Relaxed point defects in Zr13Pd10Cu3Sn13 (P1)

Each is one defect in a periodic cell, named by the atoms that it adds and removes. Nearby atoms may have rearranged, and its site needn't be the most stable one. Unless it was free, the lattice is the bulk crystal's, which may come from another functional.

One Zr vacancy (Cu6Pd20Sn26Zr25), relaxed in r2SCAN:
77
Lattice="-11.8334 -0.0019 0.0031 -0.8431 -0.7901 -11.7772 -23.6717 -11.0189 11.7815" pbc="T T T"
Sn -10.245 -1.791 -10.221
Zr -7.62 -2.846 -8.608
Zr -3.36 -1.439 -8.207
Pd -14.354 -4.048 -8.061
Cu -10.143 -2.659 -7.611
Pd -5.918 -1.274 -7.139
Sn -16.892 -3.873 -7.02
Sn -12.637 -2.484 -6.581
Sn -8.483 -1.114 -6.137
Zr -18.596 -6.298 -5.88
Zr -14.354 -4.904 -5.436
Zr -10.145 -3.502 -4.99
Pd -21.139 -6.114 -4.875
Zr -5.917 -2.116 -4.522
Pd -16.897 -4.732 -4.404
Sn -16.055 -7.35 -4.253
Pd -12.657 -3.31 -3.953
Zr -1.66 -0.7 -4.048
Sn -23.675 -5.936 -3.832
Pd -8.481 -1.931 -3.507
Sn -19.447 -4.536 -3.388
Pd -4.205 -0.524 -3.036
Sn -15.205 -3.142 -2.936
Zr -25.355 -8.405 -2.683
Sn -11.028 -1.676 -2.375
Zr -21.144 -6.968 -2.263
Pd -20.31 -9.565 -2.136
Sn -6.763 -0.365 -2.034
Zr -16.898 -5.582 -1.797
Cu -27.886 -8.2 -1.686
Zr -12.652 -4.144 -1.338
Pd -23.671 -6.806 -1.232
Sn -22.895 -9.492 -1.075
Zr -8.495 -2.769 -0.891
Pd -19.443 -5.394 -0.789
Sn -18.561 -8.005 -0.693
Zr -4.198 -1.374 -0.429
Pd -15.196 -3.991 -0.323
Sn -14.392 -6.623 -0.243
Cu -10.986 -2.607 0.124
Sn -21.995 -5.185 0.227
Zr -32.165 -10.427 0.463
Pd -6.789 -1.207 0.58
Sn -17.75 -3.807 0.679
Zr -27.869 -9.065 0.895
Cu -27.054 -11.622 1.016
Sn -13.453 -2.321 1.083
Zr -23.667 -7.689 1.358
Cu -22.822 -10.245 1.482
Zr -19.442 -6.237 1.811
Pd -18.597 -8.847 1.914
Sn -29.56 -11.45 2.025
Zr -15.21 -4.847 2.27
Sn -25.323 -10.132 2.388
Pd -26.199 -7.481 2.374
Zr -10.983 -3.416 2.684
Pd -21.981 -6.055 2.829
Sn -21.155 -8.68 2.924
Pd -17.758 -4.66 3.29
Sn -16.903 -7.273 3.395
Sn -12.683 -5.878 3.844
Zr -34.665 -11.099 4.032
Sn -20.31 -4.437 4.298
Zr -30.434 -9.691 4.528
Zr -26.203 -8.311 4.983
Pd -25.35 -10.902 5.078
Zr -21.99 -6.907 5.439
Pd -21.147 -9.519 5.544
Pd -28.739 -8.118 6.017
Sn -27.886 -10.727 6.121
Pd -24.522 -6.73 6.473
Sn -23.674 -9.342 6.602
Sn -19.454 -7.942 7.026
Zr -33.016 -10.353 8.192
Zr -28.739 -8.959 8.628
Cu -23.679 -10.164 9.183
Sn -26.116 -10 10.261
